Relaxed crystal structures

RbBa2O (Cmme), relaxed in r2SCAN+rVV10:
{"group": "Cmme", "cell": {"a": 6.473, "b": 20.855, "c": 6.93}, "sites": [["Rb", "4g", 0, 0.25, 0.2639], ["Ba", "8m", 0, 0.0632, 0.8033], ["O", "4a", 0.25, 0, 0]]}

Rb5Ba2O (I-4m2), relaxed in r2SCAN+rVV10:
{"group": "I-4m2", "cell": {"a": 4.579, "c": 52.996}, "sites": [["O", "2a", 0, 0, 0], ["Ba", "4f", 0, 0.5, 0.0223], ["Rb", "4f", 0, 0.5, 0.9023], ["Rb", "4f", 0, 0.5, 0.1738], ["Rb", "2d", 0, 0.5, 0.75]]}

Rb3Ba4O (P4/mmm), relaxed in r2SCAN+rVV10:
{"group": "P4/mmm", "cell": {"a": 5.543, "c": 15.943}, "sites": [["O", "1a", 0, 0, 0], ["Ba", "2f", 0, 0.5, 0], ["Ba", "2g", 0, 0, 0.1757], ["Rb", "2h", 0.5, 0.5, 0.3045], ["Rb", "1b", 0, 0, 0.5]]}

Na5Ba2O (I-4m2), relaxed in r2SCAN+rVV10:
{"group": "I-4m2", "cell": {"a": 4.285, "c": 33.702}, "sites": [["O", "2a", 0, 0, 0], ["Ba", "4f", 0, 0.5, 0.0405], ["Na", "4f", 0, 0.5, 0.8691], ["Na", "4f", 0, 0.5, 0.1887], ["Na", "2d", 0, 0.5, 0.75]]}

Na5Ba2O (P-3m1), relaxed in r2SCAN+rVV10:
{"group": "P-3m1", "cell": {"a": 3.87, "c": 22.473}, "sites": [["O", "1a", 0, 0, 0], ["Ba", "2d", "1/3", "2/3", 0.0678], ["Na", "2d", "1/3", "2/3", 0.7702], ["Na", "2d", "1/3", "2/3", 0.3656], ["Na", "1b", 0, 0, 0.5]]}

Rb2Ba4O (C222), relaxed in r2SCAN+rVV10:
{"group": "C222", "cell": {"a": 6.64, "b": 20.629, "c": 6.618}, "sites": [["O", "2a", 0, 0, 0], ["Ba", "8l", 0.22, 0.0683, 0.2198], ["Rb", "4k", 0.25, 0.25, 0.7411]]}

Na2Ba4O (C222), relaxed in r2SCAN+rVV10:
{"group": "C222", "cell": {"a": 6.776, "b": 14.997, "c": 6.845}, "sites": [["O", "2a", 0, 0, 0], ["Ba", "8l", 0.2219, 0.0912, 0.2137], ["Na", "4k", 0.25, 0.25, 0.7083]]}

Rb2Ba4O (F-43m), relaxed in PBE:
{"group": "F-43m", "cell": {"a": 12.427}, "sites": [["O", "4a", 0, 0, 0], ["Ba", "16e", 0.1167, 0.1167, 0.1167], ["Rb", "4b", 0.5, 0.5, 0.5], ["Rb", "4d", 0.75, 0.75, 0.75]]}

Ra2Ba4O (C222), relaxed in PBEsol:
{"group": "C222", "cell": {"a": 6.407, "b": 18.742, "c": 6.414}, "sites": [["O", "2a", 0, 0, 0], ["Ba", "8l", 0.2252, 0.0747, 0.2249], ["Ra", "4k", 0.25, 0.25, 0.7458]]}

Ba2AgO (Cmme), relaxed in r2SCAN+rVV10:
{"group": "Cmme", "cell": {"a": 6.263, "b": 14.097, "c": 6.137}, "sites": [["Ag", "4g", 0, 0.25, 0.2887], ["Ba", "8m", 0, 0.1026, 0.7968], ["O", "4a", 0.25, 0, 0]]}

NaRaBaO (Cmm2), relaxed in r2SCAN+rVV10:
{"group": "Cmm2", "cell": {"a": 6.628, "b": 15.546, "c": 7.159}, "sites": [["Na", "2a", 0, 0, 0.32], ["Na", "2b", 0, 0.5, 0.6752], ["Ra", "4e", 0, 0.161, 0.814], ["Ba", "4e", 0, 0.3348, 0.1945], ["O", "4c", 0.25, 0.25, 0.0137]]}
